Relaxed structures: P3121 Te(10-10) on Pca21 PtGeSe(010)

4 cells of Te(10-10) on 3 of PtGeSe(010), with [0001] along [001]; the film is strained by +1.4% and +1.0% in the plane and −1.2% along its normal. The learned potential PET-MAD placed the film on the substrate, for up to three pairs of terminations. DFT then relaxed up to 6 Å on each side of the interface, with the rest of the substrate held and the rest of the film rigid, and the same atoms of each slab alone.

The interface (Ge48Pt48Se48Te72), relaxed in r2SCAN+rVV10:
216
Lattice="6.0099 0 0 0 18.1122 0 0 0 60.48" pbc="T T F"
Se 0.707 3.715 7.181
Se 3.711 5.343 7.183
Se 0.707 9.752 7.181
Se 3.711 11.38 7.183
Se 0.707 15.79 7.181
Se 3.711 17.418 7.183
Pt 2.983 3.028 8.06
Pt 5.991 6.031 8.058
Pt 2.983 9.065 8.06
Pt 5.991 12.068 8.058
Pt 2.983 15.103 8.06
Pt 5.991 18.105 8.058
Ge 2.283 0.704 8.595
Ge 5.288 2.317 8.594
Ge 2.283 6.742 8.595
Ge 5.288 8.354 8.594
Ge 2.283 12.779 8.595
Ge 5.288 14.392 8.594
Ge 2.249 3.743 10.239
Ge 5.253 5.313 10.236
Ge 2.249 9.781 10.239
Ge 5.253 11.35 10.236
Ge 2.249 15.818 10.239
Ge 5.253 17.387 10.236
Pt 6.002 3.059 10.893
Pt 2.996 5.999 10.893
Pt 6.002 9.096 10.893
Pt 2.996 12.037 10.893
Pt 6.002 15.133 10.893
Pt 2.996 18.074 10.893
Se 0.676 0.713 11.637
Se 3.685 2.306 11.639
Se 0.676 6.75 11.637
Se 3.685 8.344 11.639
Se 0.676 12.788 11.637
Se 3.685 14.381 11.639
Se 0.693 3.721 13.315
Se 3.698 5.335 13.315
Se 0.693 9.759 13.315
Se 3.698 11.372 13.315
Se 0.693 15.796 13.315
Se 3.698 17.41 13.315
Pt 0.022 0.053 14.066
Pt 3.027 2.965 14.066
Pt 0.022 6.091 14.066
Pt 3.027 9.003 14.066
Pt 0.022 12.128 14.066
Pt 3.027 15.04 14.066
Ge 2.297 0.715 14.767
Ge 5.302 2.304 14.767
Ge 2.297 6.752 14.767
Ge 5.302 8.341 14.767
Ge 2.297 12.79 14.767
Ge 5.302 14.379 14.767
Ge 2.297 3.734 16.292
Ge 5.302 5.322 16.292
Ge 2.297 9.771 16.292
Ge 5.302 11.36 16.292
Ge 2.297 15.809 16.292
Ge 5.302 17.397 16.292
Pt 0.022 3.072 16.993
Pt 3.027 5.984 16.993
Pt 0.022 9.11 16.993
Pt 3.027 12.021 16.993
Pt 0.022 15.147 16.993
Pt 3.027 18.059 16.993
Se 0.693 0.703 17.745
Se 3.698 2.316 17.745
Se 0.693 6.74 17.745
Se 3.698 8.354 17.745
Se 0.693 12.777 17.745
Se 3.698 14.391 17.745
Se 0.693 3.721 19.407
Se 3.698 5.335 19.407
Se 0.693 9.759 19.407
Se 3.698 11.372 19.407
Se 0.693 15.796 19.407
Se 3.698 17.41 19.407
Pt 0.022 0.053 20.159
Pt 3.027 2.965 20.159
Pt 0.022 6.091 20.159
Pt 3.027 9.003 20.159
Pt 0.022 12.128 20.159
Pt 3.027 15.04 20.159
Ge 2.297 0.715 20.86
Ge 5.302 2.304 20.86
Ge 2.297 6.752 20.86
Ge 5.302 8.341 20.86
Ge 2.297 12.79 20.86
Ge 5.302 14.379 20.86
Ge 2.297 3.734 22.385
Ge 5.302 5.322 22.385
Ge 2.297 9.771 22.385
Ge 5.302 11.36 22.385
Ge 2.297 15.809 22.385
Ge 5.302 17.397 22.385
Pt 0.022 3.072 23.086
Pt 3.027 5.984 23.086
Pt 0.022 9.11 23.086
Pt 3.027 12.021 23.086
Pt 0.022 15.147 23.086
Pt 3.027 18.059 23.086
Se 0.693 0.703 23.837
Se 3.698 2.316 23.837
Se 0.693 6.74 23.837
Se 3.698 8.354 23.837
Se 0.693 12.777 23.837
Se 3.698 14.391 23.837
Se 0.692 3.732 25.506
Se 3.704 5.342 25.514
Se 0.697 9.751 25.511
Se 3.702 11.361 25.494
Se 0.692 15.806 25.509
Se 3.695 17.41 25.501
Pt 3.025 2.982 26.247
Pt 0.008 12.111 26.242
Pt 0.009 0.056 26.253
Pt 0.024 6.093 26.275
Pt 3.037 9.005 26.26
Pt 3.029 15.056 26.252
Ge 2.281 0.735 26.925
Ge 2.267 12.808 26.864
Ge 5.29 2.312 26.953
Ge 2.295 6.766 26.962
Ge 5.297 8.338 26.975
Ge 5.295 14.375 26.956
Ge 2.331 3.732 28.494
Ge 5.315 5.344 28.532
Ge 2.365 9.762 28.512
Ge 5.308 11.319 28.488
Ge 2.34 15.812 28.506
Ge 5.285 17.408 28.499
Pt 3.054 12.074 29.049
Pt 3.01 18.101 29.137
Pt 0.033 3.08 29.174
Pt 3.035 6.016 29.181
Pt 0.087 9.099 29.192
Pt 0.051 15.169 29.183
Se 0.759 12.802 29.756
Se 0.68 0.714 29.892
Se 3.777 14.396 29.939
Se 3.719 2.341 29.971
Se 0.721 6.745 29.962
Se 3.788 8.401 29.986
Te 0.907 3.368 31.788
Te 2.869 5.507 31.935
Te 1.156 9.518 31.898
Te 0.73 15.664 31.904
Te 2.771 17.771 31.861
Te 2.328 12.734 32.201
Te 5.435 7.664 33.234
Te 5.744 11.726 33.253
Te 4.781 4.027 33.409
Te 4.991 17.3 33.401
Te 3.728 9.449 34.345
Te 3.772 13.657 34.412
Te 1.678 2.626 36.016
Te 1.654 7.213 35.976
Te 1.671 11.809 35.959
Te 1.629 16.305 36.045
Te 5.64 0.994 37.032
Te 5.64 5.522 37.032
Te 5.64 10.05 37.032
Te 5.64 14.578 37.032
Te 3.647 2.749 38.047
Te 3.647 7.277 38.047
Te 3.647 11.805 38.047
Te 3.647 16.333 38.047
Te 1.642 0.487 39.835
Te 1.642 5.015 39.835
Te 1.642 9.543 39.835
Te 1.642 14.071 39.835
Te 5.64 3.258 40.852
Te 5.64 7.786 40.852
Te 5.64 12.314 40.852
Te 5.64 16.842 40.852
Te 3.647 0.485 41.868
Te 3.647 5.013 41.868
Te 3.647 9.541 41.868
Te 3.647 14.069 41.868
Te 1.642 2.751 43.655
Te 1.642 7.279 43.655
Te 1.642 11.807 43.655
Te 1.642 16.335 43.655
Te 5.64 0.994 44.673
Te 5.64 5.522 44.673
Te 5.64 10.05 44.673
Te 5.64 14.578 44.673
Te 3.647 2.749 45.688
Te 3.647 7.277 45.688
Te 3.647 11.805 45.688
Te 3.647 16.333 45.688
Te 1.642 0.487 47.476
Te 1.642 5.015 47.476
Te 1.642 9.543 47.476
Te 1.642 14.071 47.476
Te 5.64 3.258 48.493
Te 5.64 7.786 48.493
Te 5.64 12.314 48.493
Te 5.64 16.842 48.493
Te 3.644 0.492 49.485
Te 3.644 5.02 49.485
Te 3.644 9.548 49.485
Te 3.644 14.076 49.485
Te 1.613 2.75 51.322
Te 1.613 7.278 51.322
Te 1.613 11.806 51.322
Te 1.613 16.334 51.322
Te 5.637 1.007 52.43
Te 5.637 5.535 52.43
Te 5.637 10.063 52.43
Te 5.637 14.591 52.43
Te 3.607 2.676 53.32
Te 3.607 7.204 53.32
Te 3.607 11.732 53.32
Te 3.607 16.26 53.32

The strained slab of P3121 Te(10-10) alone (Te72), relaxed in r2SCAN+rVV10:
72
Lattice="6.0099 0 0 0 18.1122 0 0 0 34.56" pbc="T T F"
Te 1.786 0.533 6.748
Te 1.785 5.06 6.748
Te 1.785 9.588 6.748
Te 1.786 14.117 6.748
Te 5.779 3.374 7.677
Te 5.778 7.902 7.677
Te 5.779 12.431 7.676
Te 5.779 16.959 7.676
Te 3.778 0.601 8.726
Te 3.777 5.128 8.726
Te 3.778 9.657 8.725
Te 3.778 14.185 8.725
Te 1.758 2.87 10.556
Te 1.758 7.398 10.556
Te 1.759 11.926 10.555
Te 1.758 16.454 10.556
Te 5.765 1.113 11.557
Te 5.765 5.642 11.557
Te 5.765 10.17 11.557
Te 5.765 14.698 11.557
Te 3.772 2.868 12.573
Te 3.772 7.396 12.573
Te 3.772 11.925 12.573
Te 3.772 16.453 12.573
Te 1.767 0.607 14.36
Te 1.767 5.135 14.36
Te 1.767 9.663 14.36
Te 1.767 14.191 14.36
Te 5.765 3.378 15.378
Te 5.765 7.906 15.378
Te 5.765 12.434 15.378
Te 5.765 16.962 15.378
Te 3.772 0.604 16.394
Te 3.772 5.132 16.394
Te 3.772 9.661 16.394
Te 3.772 14.188 16.394
Te 1.767 2.871 18.181
Te 1.767 7.399 18.181
Te 1.767 11.927 18.181
Te 1.767 16.455 18.181
Te 5.765 1.113 19.198
Te 5.765 5.642 19.198
Te 5.765 10.17 19.198
Te 5.765 14.698 19.198
Te 3.772 2.868 20.214
Te 3.772 7.396 20.214
Te 3.772 11.925 20.214
Te 3.772 16.453 20.214
Te 1.767 0.607 22.001
Te 1.767 5.135 22.001
Te 1.767 9.663 22.001
Te 1.767 14.191 22.001
Te 5.765 3.378 23.019
Te 5.765 7.906 23.019
Te 5.765 12.434 23.019
Te 5.765 16.962 23.019
Te 3.769 0.612 24.01
Te 3.769 5.14 24.01
Te 3.769 9.668 24.01
Te 3.769 14.196 24.01
Te 1.738 2.87 25.848
Te 1.738 7.398 25.848
Te 1.738 11.926 25.848
Te 1.738 16.454 25.848
Te 5.763 1.127 26.955
Te 5.763 5.655 26.955
Te 5.763 10.183 26.955
Te 5.763 14.711 26.955
Te 3.733 2.796 27.845
Te 3.733 7.324 27.845
Te 3.733 11.852 27.845
Te 3.733 16.38 27.845
